Relaxed structures from a DFT study of the reaction HCl* → Cl* + H* on Si-terminated C54-TiSi2(111) precovered with 10.3 Cl per nm²

They can include metastable forms and reference structures, such as a clean host or a free molecule. Learned potentials proposed many of the starting structures, and made any amorphous part.

A slab (Cl14Si48Ti24), relaxed in rev-vdW-DF2 with the first 30 atoms held:
86
Lattice="11.8869 0 0 -3.2621 11.4608 0 0 0 22.5" pbc="T T F"
Si 0.07 2.651 6
Si 6.014 2.651 6
Si 2.945 6.471 6
Si 8.889 6.471 6
Si -0.123 10.292 6
Si 5.82 10.292 6
Si 3.042 1.896 6.934
Si 8.986 1.896 6.934
Si -0.026 5.716 6.934
Si 5.917 5.716 6.934
Si 2.849 9.536 6.934
Si 8.792 9.536 6.934
Ti 5.072 0.384 7.256
Ti 11.016 0.384 7.256
Ti 2.004 4.204 7.256
Ti 7.947 4.204 7.256
Ti -1.065 8.024 7.256
Ti 4.879 8.024 7.256
Ti -0.968 3.448 8.19
Ti 4.975 3.448 8.19
Ti 1.907 7.269 8.19
Ti 7.85 7.269 8.19
Ti -1.162 11.089 8.19
Ti 4.782 11.089 8.19
Si 1.062 1.936 8.512
Si 7.005 1.936 8.512
Si 3.937 5.757 8.512
Si 9.88 5.757 8.512
Si 0.868 9.577 8.512
Si 6.812 9.577 8.512
Si 9.926 1.229 9.432
Si 3.924 1.275 9.447
Si 0.927 5.026 9.412
Si 3.758 8.798 9.448
Si -2.124 8.86 9.424
Si 6.907 5.026 9.469
Si 2.58 11.181 9.616
Si 2.911 3.531 9.699
Si 8.902 3.463 9.712
Si -0.169 7.276 9.676
Si 5.792 7.267 9.697
Si 8.634 11.121 9.687
Si 5.929 2.711 10.478
Si -0.039 2.659 10.584
Si 8.841 6.519 10.645
Si -0.204 10.347 10.578
Si 2.88 6.464 10.721
Si 5.892 10.428 10.699
Ti 7.722 8.751 10.94
Ti -1.057 4.951 11.024
Ti 2.006 1.169 11.223
Ti 4.919 5.008 11.235
Ti 1.786 8.8 11.242
Ti 8.004 1.266 11.256
Si 3.734 10.444 11.622
Ti 1.82 4.188 11.9
Ti 7.986 4.24 11.893
Ti -1.248 7.98 11.918
Ti 4.739 8.024 11.854
Ti 4.918 0.387 12.036
Ti 10.953 0.412 11.961
Si 3.895 2.792 12.046
Si 6.862 6.434 12.021
Si 0.749 6.492 11.954
Si -2.307 10.22 12.055
Si 9.981 2.716 12.27
Si 6.172 2.737 12.808
Si 0.35 2.503 13.164
Si 0.227 9.598 13.229
Cl 6.729 8.238 13.318
Si 9.556 5.48 13.427
Cl 2.918 0.389 13.534
Cl 3.069 8.283 13.476
Si 7.968 0.737 13.899
Si 4.378 5.108 13.893
Cl 8.526 10.807 14.003
Cl 9.627 7.572 14.114
Cl 2.147 5.219 14.194
Cl 5.87 0.181 14.457
Cl 5.493 10.57 14.977
Cl 4.531 3.343 15.134
Cl -1.316 4.829 15.132
Cl 0.716 2.235 15.226
Cl 8.306 2.252 15.322
Cl 0.456 9.246 15.276
Cl 5.04 6.424 15.402
